Relaxed point defects in Bi3SbTe6 (R-3m)

Each is one defect in a periodic cell, named by the atoms that it adds and removes. Nearby atoms may have rearranged, and its site needn't be the most stable one. Unless it was free, the lattice is the bulk crystal's, which may come from another functional.

One interstitial O atom (Bi18OSb6Te36, charge +2), loosely relaxed in r2SCAN+rVV10:
61
Lattice="-4.3684 -2.5221 -10.4422 8.7367 5.0441 -10.4422 0 -15.1324 0" pbc="T T T"
Te 4.373 -5.055 -20.865
Sb 4.365 -7.429 -18.976
Bi 4.338 -0.006 -18.845
Te 2.266 -6.315 -17.161
Te 4.382 -10.022 -17.093
Te 4.362 -2.509 -17.059
Te 2.114 1.221 -17.141
Te 4.708 2.716 -15.06
Te 6.575 -8.725 -14.264
Te 0.015 -5.063 -14.26
Te 0.021 -12.684 -14.172
Te 2.294 -8.908 -14.2
Te 4.35 -5.096 -14.206
Te 2.133 -1.208 -14.173
Te 6.536 -1.131 -14.2
O 3.746 -12.965 -13.347
Bi 6.616 3.82 -12.696
Sb 4.42 -7.605 -12.554
Bi -2.189 -11.357 -12.496
Bi 0.036 -7.598 -12.516
Bi -2.098 -3.77 -12.47
Bi 2.176 -3.785 -12.497
Bi 6.547 -3.74 -12.521
Sb -0.008 -0.005 -12.488
Bi 2.179 -11.475 -12.351
Bi 4.258 0.051 -12.35
Te 0.026 -10.13 -10.452
Te 4.409 -10.09 -10.457
Te -2.152 -6.335 -10.471
Te 6.546 -6.261 -10.471
Te 4.35 -2.481 -10.459
Te 6.573 1.293 -10.454
Te 8.675 5.004 -10.512
Te -2.185 -13.867 -10.418
Te 2.18 -6.297 -10.424
Te 0.004 -2.528 -10.416
Te 2.121 1.221 -10.348
Sb 0.119 -5.116 -8.532
Bi 2.225 -8.88 -8.395
Bi 6.536 -8.851 -8.405
Bi -2.2 -8.765 -8.363
Bi 4.416 -5.096 -8.361
Bi -2.184 -1.264 -8.407
Bi 6.531 -1.2 -8.394
Sb 4.351 2.508 -8.437
Bi -0.035 -12.606 -8.316
Bi 2.171 -1.298 -8.316
Te 2.253 -11.393 -6.661
Te -2.287 -11.337 -6.682
Te 0.035 -7.494 -6.717
Te 2.148 -3.883 -6.679
Te -2.115 -3.81 -6.655
Te 4.367 0.079 -6.66
Te 4.379 -7.582 -6.616
Te -0.03 -0.018 -6.605
Te -0.003 -10.075 -3.818
Te 2.134 -6.297 -3.765
Te 0.102 -2.557 -3.819
Te 2.25 1.299 -3.758
Sb -0.004 -4.984 -2.116
Bi 0.055 -12.549 -2.026

One interstitial O atom (Bi18OSb6Te36, charge -4), loosely relaxed in r2SCAN+rVV10:
61
Lattice="-4.3684 -2.5221 -10.4422 8.7367 5.0441 -10.4422 0 -15.1324 0" pbc="T T T"
Sb 4.385 -7.529 -18.893
Bi 4.38 0.304 -18.609
O 4.336 2.49 -18.066
Te 2.2 -6.312 -17.092
Te 4.342 -9.747 -16.964
Te 4.334 -2.531 -17.027
Te 1.825 -14.067 -16.924
Te 0.122 -5.084 -14.405
Te 6.52 -8.784 -14.268
Te 4.343 2.504 -14.298
Te 0.012 -12.666 -14.229
Te 2.205 -8.781 -14.179
Te 4.39 -5.127 -14.18
Te 6.605 -1.262 -14.155
Te 2.175 -1.239 -14.245
Bi -2.124 -3.776 -12.552
Bi 6.563 3.783 -12.554
Bi -2.172 -11.379 -12.516
Bi 2.23 -11.317 -12.462
Sb 4.378 -7.562 -12.483
Bi 2.166 -3.755 -12.525
Bi 4.408 0.02 -12.463
Sb -0.035 -15.123 -12.432
Bi -0.049 -7.489 -12.449
Bi 6.597 -3.852 -12.438
Te -2.204 -13.899 -10.478
Te 2.141 -13.894 -10.461
Te -0.024 -10.067 -10.463
Te 2.217 -6.32 -10.461
Te 4.375 -2.552 -10.454
Te -0.036 -2.523 -10.456
Te 4.414 -10.11 -10.429
Te 6.593 -6.363 -10.446
Te -2.222 -6.215 -10.434
Te 6.566 1.312 -10.429
Bi -0.075 -12.666 -8.426
Bi 2.224 -8.833 -8.401
Bi -2.239 -8.728 -8.409
Sb 0.041 -5.052 -8.413
Bi 4.425 -5.135 -8.391
Bi 2.096 -1.29 -8.433
Bi 6.561 -1.233 -8.368
Sb 4.293 2.479 -8.367
Bi -2.518 -16.58 -8.197
Bi 6.832 -9.009 -8.18
Te 2.139 -11.382 -6.702
Te -2.249 -11.316 -6.741
Te 0.016 -7.514 -6.68
Te 2.174 -3.837 -6.724
Te 4.314 -0.009 -6.691
Te -0.048 -15.148 -6.637
Te 4.354 -7.6 -6.607
Te -1.911 -3.938 -6.506
Te 0.034 -9.999 -3.936
Te 2.264 -13.823 -3.788
Te 2.134 -6.252 -3.759
Te 0.039 -2.579 -3.813
Bi 0.016 -12.587 -2.118
Sb 0.021 -5.029 -2.038
Te 0.056 -15.098 -0.313
Te 0.006 -7.52 -0.021

One interstitial O atom (Bi18OSb6Te36, charge -3, atomic moments summing to 0.6 μB), relaxed in r2SCAN+rVV10:
61
Lattice="-4.3684 -2.5221 -10.4422 8.7367 5.0441 -10.4422 0 -15.1324 0" pbc="T T T"
Sb 4.368 -7.507 -18.898
Bi 4.35 0.299 -18.601
O 4.333 2.494 -18.066
Te 2.233 -6.31 -17.134
Te 4.352 -9.746 -17.015
Te 4.343 -2.522 -17.046
Te 1.829 -14.072 -16.946
Te 6.517 -8.78 -14.254
Te 0.096 -5.07 -14.35
Te 4.337 2.505 -14.3
Te -0.006 -12.658 -14.19
Te 2.206 -8.786 -14.16
Te 4.384 -5.127 -14.176
Te 6.6 -1.258 -14.153
Te 2.151 -1.24 -14.193
Bi -2.143 -3.763 -12.559
Bi 6.559 3.784 -12.558
Bi -2.184 -11.371 -12.485
Bi 2.235 -11.325 -12.454
Sb 4.386 -7.569 -12.48
Bi 2.166 -3.766 -12.489
Bi 4.412 0.03 -12.452
Sb -0.015 -15.129 -12.44
Bi -0.042 -7.501 -12.445
Bi 6.587 -3.847 -12.444
Te -2.209 -13.902 -10.465
Te 2.14 -13.895 -10.456
Te -0.013 -10.071 -10.455
Te 2.231 -6.329 -10.466
Te -0.041 -2.525 -10.458
Te 4.374 -2.541 -10.453
Te 4.427 -10.111 -10.431
Te 6.602 -6.365 -10.448
Te -2.215 -6.221 -10.443
Te 6.564 1.32 -10.426
Bi -0.075 -12.664 -8.42
Sb 4.283 -12.658 -8.391
Bi 2.235 -8.842 -8.407
Bi -2.234 -8.737 -8.411
Sb 0.053 -5.071 -8.443
Bi 4.425 -5.133 -8.403
Bi 2.096 -1.295 -8.42
Bi 6.561 -1.216 -8.392
Bi 6.81 -9.017 -8.169
Bi -2.511 -1.449 -8.209
Te 2.153 -11.382 -6.705
Te -2.247 -11.317 -6.73
Te 0.026 -7.512 -6.707
Te 2.181 -3.848 -6.726
Te 4.322 -0.003 -6.701
Te -0.043 -15.151 -6.645
Te 4.367 -7.597 -6.614
Te -1.896 -3.955 -6.564
Te 0.026 -10 -3.901
Te 2.272 -13.815 -3.802
Te 0.03 -2.578 -3.809
Te 2.122 -6.25 -3.739
Bi 0.025 -12.59 -2.115
Sb 0.011 -5.02 -2.035
Te 0.049 0.027 -0.31
Te 0 -7.507 -0.024

One interstitial O atom (Bi18OSb6Te36, charge -1, atomic moments summing to 0.6 μB), loosely relaxed in r2SCAN+rVV10:
61
Lattice="-4.3684 -2.5221 -10.4422 8.7367 5.0441 -10.4422 0 -15.1324 0" pbc="T T T"
Sb 4.34 -7.58 -18.921
Bi 4.311 -0.008 -18.861
Te 4.328 -10.027 -17.157
Te 2.252 -6.367 -17.162
Te 2.022 1.158 -17.191
Te 4.362 -2.493 -17.042
Te 4.349 -12.595 -14.275
Te -0.068 -12.662 -14.224
Te 2.204 -8.767 -14.216
Te 6.457 -8.76 -14.229
Te -0.011 -5.054 -14.225
Te 4.344 -5.002 -14.23
Te 2.132 -1.206 -14.187
Te 6.588 -1.179 -14.193
Sb -0.03 -15.099 -12.516
Bi 2.166 -11.361 -12.528
Bi -2.256 -11.331 -12.472
Bi 6.533 -11.325 -12.487
Sb 4.352 -7.533 -12.507
Bi 2.189 -3.746 -12.454
Bi 6.527 -3.738 -12.489
Bi 4.356 0.06 -12.471
Bi -0.02 -7.611 -12.445
Bi -2.145 -3.732 -12.432
Te 2.065 -13.858 -10.572
Te 4.338 -9.927 -10.586
Te -2.214 -13.878 -10.473
Te 6.527 -6.285 -10.451
Te 6.551 1.286 -10.478
Te -0.038 -10.105 -10.422
Te 8.705 -10.065 -10.437
Te -2.214 -6.303 -10.444
Te 2.154 -6.289 -10.434
Te 0.03 -2.473 -10.391
Te 4.351 -2.479 -10.4
Te 8.673 -2.483 -10.405
Sb 4.254 -12.564 -8.624
Bi -2.188 -16.39 -8.395
Bi -0.049 -12.619 -8.39
Bi -2.243 -8.818 -8.386
Bi 2.129 -8.813 -8.367
Bi 6.477 -8.838 -8.408
Bi 4.312 -5.059 -8.422
Sb -0.046 -5.024 -8.445
Bi 6.475 -1.259 -8.216
Bi 2.321 -1.147 -8.163
O 4.009 0.706 -7.936
Te -2.272 -11.38 -6.689
Te 2.221 -11.406 -6.726
Te -0.038 -7.492 -6.677
Te -2.157 -3.805 -6.698
Te 2.063 -3.847 -6.712
Te -0.034 -15.124 -6.581
Te 4.325 -7.562 -6.618
Te 4.404 -0.416 -6.076
Te 2.181 -13.854 -3.805
Te -0.041 -10.059 -3.83
Te 2.11 -6.273 -3.751
Te 0.014 -2.55 -3.75
Bi -0.016 -12.571 -2.085
Sb -0.009 -4.98 -2.031

One interstitial O atom (Bi36OSb12Te72, charge -2), relaxed in r2SCAN+rVV10:
121
Lattice="-4.3684 -12.6104 10.4422 -13.1051 2.5221 10.4422 -13.1051 -2.5221 -10.4422" pbc="T T T"
Te -15.345 -3.817 -6.702
Te -10.937 -3.518 -6.469
Te -15.357 -6.232 -3.755
Te -13.14 -2.483 -3.793
Te -17.485 -2.563 -3.721
Te -8.702 -2.561 -3.747
Bi -15.295 -8.831 -2.127
Bi -13.135 -5.04 -2.059
Sb -8.741 -5.06 -2.031
Sb -17.544 -5.02 -1.97
Bi -19.697 -1.287 -2.021
Bi -15.309 -1.265 -2.019
Bi -10.934 -1.265 -2.045
Bi -6.521 -1.268 -2.041
Te -15.272 -11.311 -0.02
Te -17.442 -7.567 -0.029
Te -13.091 -7.554 -0.025
Te -19.692 -3.816 -0.017
Te -15.287 -3.774 0.005
Te -10.917 -3.774 -0.007
Te -6.552 -3.779 -0.015
Te -26.173 -0.028 0.016
Te -21.884 -0.01 -0.008
Te -17.501 -0.013 0.036
Bi -19.639 -13.886 2.033
Bi -15.282 -13.792 2.015
Bi -21.855 -10.06 2.024
Sb -17.472 -10.077 1.997
Bi -13.09 -10.085 2.034
Bi -19.592 -6.331 2.011
Bi -15.287 -6.282 2.028
Bi -10.909 -6.287 2.019
Bi -6.578 -6.291 2.019
Sb -13.114 -2.504 2.005
Bi -8.719 -2.518 2.03
Sb -4.305 -2.511 2.014
Bi -17.557 -2.525 2.08
Bi -24.04 -6.016 2.264
Bi -25.975 -2.665 2.275
Sb -22.264 -2.759 2.401
O -24.014 -3.769 2.768
Te -17.488 -12.512 3.737
Te -24.097 -8.854 3.725
Te -19.597 -8.886 3.732
Te -15.355 -8.855 3.735
Te -10.867 -8.853 3.744
Te -6.616 -8.86 3.732
Te -13.118 -4.982 3.741
Te -4.391 -4.992 3.721
Te -15.257 -1.31 3.738
Te -10.981 -1.288 3.74
Te -6.483 -1.296 3.733
Te -21.832 -12.597 3.788
Te -13.115 -12.579 3.817
Te -17.472 -5.07 3.809
Te -8.738 -5.039 3.802
Te -19.704 -1.284 3.821
Te -26.439 -5.175 3.956
Te -21.63 -5.192 3.965
Te -21.848 -7.627 6.633
Te -13.092 -7.556 6.616
Te -4.377 -7.574 6.634
Te -15.278 -3.773 6.63
Te -10.969 -3.771 6.615
Te -17.434 0.019 6.637
Te -13.115 -0.044 6.621
Te -8.709 0.016 6.569
Te -24.078 -11.343 6.719
Te -19.61 -11.319 6.697
Te -15.336 -11.306 6.681
Te -10.842 -11.305 6.684
Te -6.584 -11.306 6.689
Te -26.191 -7.667 6.688
Te -17.458 -7.629 6.688
Te -8.716 -7.618 6.686
Te -6.443 -3.758 6.664
Te -23.964 -3.748 6.669
Te -19.681 -3.727 6.706
Bi -8.75 -2.514 8.328
Bi -10.916 1.241 8.332
Bi -21.863 -10.108 8.415
Sb -17.477 -10.079 8.408
Bi -13.105 -10.067 8.384
Sb -8.72 -10.081 8.41
Bi -4.355 -10.108 8.424
Bi -24.044 -6.342 8.376
Bi -19.673 -6.32 8.365
Bi -15.247 -6.269 8.401
Bi -10.924 -6.295 8.396
Bi -6.561 -6.287 8.419
Bi -17.411 -2.498 8.417
Sb -13.073 -2.507 8.362
Bi -15.277 1.251 8.405
Sb -26.22 -10.166 8.481
Te -10.96 -1.286 10.134
Te -17.47 -12.607 10.448
Te -13.1 -12.603 10.435
Te -8.715 -12.6 10.438
Te -24.025 -8.824 10.447
Te -19.665 -8.835 10.436
Te -15.294 -8.829 10.416
Te -10.919 -8.818 10.424
Te -6.55 -8.825 10.433
Te -17.499 -5.058 10.404
Te -21.851 -5.042 10.42
Te -13.078 -5.004 10.422
Te -8.76 -5.008 10.432
Te -15.227 -1.252 10.437
Bi -15.321 -3.797 12.449
Bi -24.072 -11.412 12.526
Bi -19.651 -11.343 12.487
Bi -15.279 -11.322 12.477
Bi -10.89 -11.326 12.49
Sb -21.846 -7.575 12.451
Bi -17.474 -7.584 12.467
Sb -13.07 -7.513 12.451
Te -21.86 -10.026 14.183
Te -13.104 -10.007 14.179
Te -15.256 -6.347 14.166
Te -17.476 -10.081 14.251
Te -15.211 -8.746 17.113

One interstitial O atom (Bi36OSb12Te72), loosely relaxed in r2SCAN+rVV10:
121
Lattice="-4.3684 -12.6104 10.4422 -13.1051 2.5221 10.4422 -13.1051 -2.5221 -10.4422" pbc="T T T"
Te -15.349 -3.816 -6.694
Te -10.894 -3.74 -6.707
Te -8.727 -2.581 -3.753
Te -13.097 -2.513 -3.812
Te -15.364 -6.228 -3.746
Te -17.469 -2.586 -3.744
Bi -15.306 -8.808 -2.06
Bi -13.114 -5.024 -2.053
Sb -17.505 -5.033 -2.006
Sb -8.733 -5.046 -2.019
Bi -19.69 -1.302 -2.028
Bi -15.277 -1.295 -2.036
Bi -10.928 -1.272 -2.039
Bi -6.541 -1.279 -2.045
Te -19.649 -11.347 0.007
Te -15.271 -11.32 -0.034
Te -21.833 -7.554 0.043
Te -13.093 -7.562 -0.008
Te -8.731 -7.565 0.004
Te -17.482 -7.548 0.031
Te -19.691 -3.792 0.034
Te -15.295 -3.786 0.017
Te -10.92 -3.783 0.004
Te -6.547 -3.784 0.006
Te -17.478 -0.013 0.007
Te -13.106 -0.01 0.009
Te -8.733 -0.005 0.007
Te -4.366 -0.004 0.002
Sb -21.908 -2.413 1.933
Bi -19.666 -13.866 2.039
Bi -15.287 -13.827 2.026
Bi -21.841 -10.129 2.035
Sb -17.436 -10.105 2.004
Bi -13.088 -10.095 2.042
Bi -26.191 -2.523 2.047
Sb -13.108 -2.522 2.032
Sb -4.354 -2.523 2.029
Bi -15.287 -6.305 2.057
Bi -10.901 -6.29 2.051
Bi -6.556 -6.298 2.054
Bi -17.5 -2.57 2.073
Bi -8.726 -2.535 2.051
Bi -24.003 -6.365 2.168
Bi -19.635 -6.403 2.188
O -22.34 -4.181 2.755
Te -17.477 -12.543 3.742
Te -21.848 -12.625 3.821
Te -13.116 -12.606 3.816
Te -19.565 -8.951 3.785
Te -24.144 -8.943 3.752
Te -15.339 -8.872 3.755
Te -10.867 -8.864 3.755
Te -6.622 -8.865 3.759
Te -26.21 -5.025 3.845
Te -13.108 -4.987 3.762
Te -8.736 -5.049 3.826
Te -4.375 -4.98 3.763
Te -19.769 -1.336 3.755
Te -15.252 -1.307 3.76
Te -10.987 -1.309 3.759
Te -6.498 -1.303 3.764
Te -17.455 -5.066 3.859
Te -21.828 -5.51 4.197
Te -13.073 -7.557 6.646
Te -26.206 -7.539 6.645
Te -4.372 -7.539 6.625
Te -17.466 -0.007 6.621
Te -8.732 -0.009 6.619
Te -24.065 -11.331 6.698
Te -19.589 -11.334 6.707
Te -15.335 -11.319 6.69
Te -10.848 -11.311 6.697
Te -6.595 -11.31 6.687
Te -21.797 -7.595 6.664
Te -17.435 -7.619 6.719
Te -8.722 -7.617 6.706
Te -15.219 -3.757 6.692
Te -10.965 -3.754 6.697
Te -23.953 -3.73 6.675
Te -19.688 -3.742 6.705
Te -6.489 -3.742 6.703
Te -13.109 -0.062 6.669
Bi -21.841 -10.17 8.447
Sb -26.211 -10.06 8.387
Sb -17.467 -10.103 8.437
Bi -13.108 -10.083 8.401
Sb -8.729 -10.098 8.423
Bi -4.352 -10.072 8.379
Bi -24.036 -6.296 8.379
Bi -19.645 -6.301 8.434
Bi -15.26 -6.303 8.406
Bi -10.911 -6.306 8.427
Bi -6.542 -6.304 8.415
Bi -17.453 -2.513 8.402
Sb -13.087 -2.494 8.422
Bi -8.748 -2.511 8.413
Bi -15.304 1.25 8.391
Bi -10.923 1.246 8.38
Te -26.224 -12.466 10.328
Te -4.371 -12.597 10.431
Te -24.016 -8.822 10.445
Te -19.652 -8.836 10.449
Te -15.306 -8.846 10.439
Te -15.279 -1.255 10.446
Te -10.955 -1.23 10.37
Te -10.918 -8.833 10.454
Te -17.45 -5.041 10.461
Te -13.042 -5.006 10.512
Bi -15.299 -11.35 12.498
Bi -10.904 -11.353 12.497
Bi -24.051 -11.342 12.495
Bi -19.643 -11.347 12.502
Sb -21.84 -7.565 12.462
Bi -17.472 -7.574 12.504
Sb -13.129 -7.586 12.464
Bi -15.257 -3.758 12.51
Te -21.86 -10.034 14.193
Te -13.117 -10.04 14.201
Te -15.244 -6.33 14.205
Te -17.483 -10.095 14.271
Te -15.212 -8.755 17.108

One interstitial O atom (Bi36OSb12Te72, charge +1, atomic moments summing to 0.6 μB), relaxed in r2SCAN+rVV10:
121
Lattice="-4.3684 -12.6104 10.4422 -13.1051 2.5221 10.4422 -13.1051 -2.5221 -10.4422" pbc="T T T"
Te -15.354 -3.81 -6.679
Te -10.884 -3.745 -6.704
Te -13.088 -2.508 -3.816
Te -15.364 -6.227 -3.744
Te -17.469 -2.578 -3.748
Te -8.728 -2.575 -3.744
Bi -15.313 -8.804 -2.05
Sb -17.494 -5.03 -2.024
Bi -13.106 -5.013 -2.042
Sb -8.73 -5.032 -2.007
Bi -19.683 -1.3 -2.033
Bi -15.271 -1.282 -2.037
Bi -10.925 -1.26 -2.036
Bi -6.542 -1.271 -2.042
Te -19.645 -11.342 0.014
Te -15.262 -11.327 -0.032
Te -17.477 -7.55 0.033
Te -13.089 -7.561 -0.009
Te -8.733 -7.563 0.007
Te -21.825 -7.546 0.047
Te -15.3 -3.777 0.02
Te -10.921 -3.773 0.007
Te -6.543 -3.776 0.012
Te -13.108 -0.003 0.009
Te -8.729 0.004 0.009
Te -19.713 -3.773 0.055
Sb -21.941 -2.377 1.885
Bi -19.668 -13.858 2.043
Bi -15.293 -13.811 2.043
Bi -21.839 -10.118 2.039
Sb -17.431 -10.095 2.008
Sb -13.103 -2.513 2.038
Sb -4.354 -2.521 2.031
Bi -13.078 -10.08 2.051
Bi -24.014 -6.352 2.137
Bi -15.274 -6.296 2.061
Bi -10.897 -6.281 2.056
Bi -6.554 -6.289 2.061
Bi -17.49 -2.569 2.067
Bi -26.209 -2.513 2.068
Bi -8.724 -2.526 2.058
Bi -19.62 -6.391 2.179
O -22.351 -4.171 2.678
Te -19.806 -1.358 3.719
Te -21.845 -12.615 3.824
Te -13.113 -12.596 3.818
Te -17.478 -12.536 3.754
Te -24.132 -8.918 3.752
Te -19.549 -8.94 3.784
Te -15.329 -8.865 3.758
Te -10.862 -8.851 3.763
Te -6.627 -8.862 3.762
Te -13.099 -4.979 3.767
Te -8.736 -5.042 3.829
Te -4.377 -4.977 3.77
Te -15.256 -1.301 3.759
Te -10.983 -1.299 3.762
Te -6.492 -1.299 3.76
Te -17.438 -5.057 3.858
Te -26.201 -5.031 3.857
Te -21.803 -5.436 4.171
Te -21.793 -7.563 6.644
Te -13.07 -7.551 6.648
Te -4.373 -7.535 6.626
Te -17.478 -0.007 6.62
Te -8.731 -0.001 6.623
Te -24.064 -11.329 6.701
Te -19.583 -11.325 6.707
Te -15.33 -11.308 6.693
Te -10.846 -11.306 6.698
Te -6.597 -11.309 6.687
Te -17.432 -7.612 6.723
Te -8.724 -7.615 6.705
Te -26.204 -7.537 6.652
Te -23.954 -3.714 6.685
Te -19.683 -3.736 6.718
Te -15.214 -3.749 6.698
Te -10.962 -3.745 6.698
Te -6.492 -3.737 6.703
Te -13.117 -0.059 6.663
Bi -21.835 -10.154 8.445
Sb -17.463 -10.099 8.442
Bi -13.102 -10.078 8.403
Sb -8.732 -10.097 8.422
Bi -4.36 -10.064 8.383
Sb -26.211 -10.05 8.38
Bi -24.025 -6.278 8.385
Bi -19.644 -6.297 8.441
Bi -15.263 -6.311 8.409
Bi -10.906 -6.303 8.426
Bi -6.546 -6.302 8.412
Bi -17.456 -2.501 8.411
Sb -13.097 -2.498 8.407
Bi -8.743 -2.505 8.415
Bi -15.308 1.257 8.394
Bi -10.939 1.257 8.358
Te -26.227 -12.457 10.327
Te -21.842 -12.607 10.44
Te -8.731 -12.607 10.449
Te -4.377 -12.598 10.436
Te -24.016 -8.823 10.44
Te -15.297 -8.833 10.445
Te -10.954 -1.206 10.378
Te -19.651 -8.829 10.45
Te -10.912 -8.821 10.461
Te -17.443 -5.03 10.467
Te -13.036 -4.991 10.516
Te -15.266 -1.249 10.453
Bi -24.046 -11.323 12.497
Bi -19.641 -11.344 12.505
Bi -15.295 -11.346 12.499
Bi -10.902 -11.345 12.5
Sb -21.838 -7.554 12.468
Bi -17.471 -7.569 12.509
Sb -13.122 -7.581 12.47
Bi -15.26 -3.758 12.519
Te -21.86 -10.034 14.199
Te -13.115 -10.033 14.203
Te -15.243 -6.327 14.21
Te -17.479 -10.091 14.271
Te -15.211 -8.735 17.106
